Relaxed crystal structures

Pt39Ag26F (R3), no spin, relaxed in r2SCAN:
{"group": "R3", "cell": {"a": 10.025, "c": 36.138}, "sites": [["F", "3a", 0, 0, 0.2918], ["Pt", "3a", 0, 0, -0.0005], ["Pt", "9b", 0.2314, 0.9206, -0.0002], ["Pt", "9b", 0.7713, 0.0783, 0.0001], ["Pt", "9b", 0.4686, 0.8556, 0.0059], ["Pt", "9b", 0.539, 0.1547, 0.0002], ["Pt", "3a", 0, 0, 0.196], ["Pt", "9b", 0.2315, 0.9191, 0.1972], ["Pt", "9b", 0.7638, 0.0753, 0.1972], ["Pt", "9b", 0.4605, 0.8456, 0.2005], ["Pt", "9b", 0.5371, 0.154, 0.1998], ["Pt", "3a", 0, 0, 0.8002], ["Pt", "9b", 0.2299, 0.9225, 0.7997], ["Pt", "9b", 0.7712, 0.0789, 0.8003], ["Pt", "9b", 0.4617, 0.8463, 0.799], ["Pt", "9b", 0.5397, 0.1551, 0.8005], ["Ag", "3a", 0, 0, 0.4022], ["Ag", "9b", 0.2337, 0.9243, 0.4017], ["Ag", "9b", 0.7681, 0.0778, 0.4017], ["Ag", "9b", 0.462, 0.8457, 0.4003], ["Ag", "9b", 0.5385, 0.1541, 0.3994], ["Ag", "3a", 0, 0, 0.6002], ["Ag", "9b", 0.2247, 0.9191, 0.6], ["Ag", "9b", 0.7692, 0.0813, 0.6004], ["Ag", "9b", 0.4616, 0.8428, 0.5997], ["Ag", "9b", 0.5224, 0.1314, 0.5916]]}

Pt3Ag2 (R-3m), relaxed in BEEF-vdW:
{"group": "R-3m", "cell": {"a": 2.827, "c": 36.241}, "sites": [["Pt", "3a", 0, 0, 0], ["Pt", "6c", 0, 0, 0.1995], ["Ag", "6c", 0, 0, 0.4004]]}
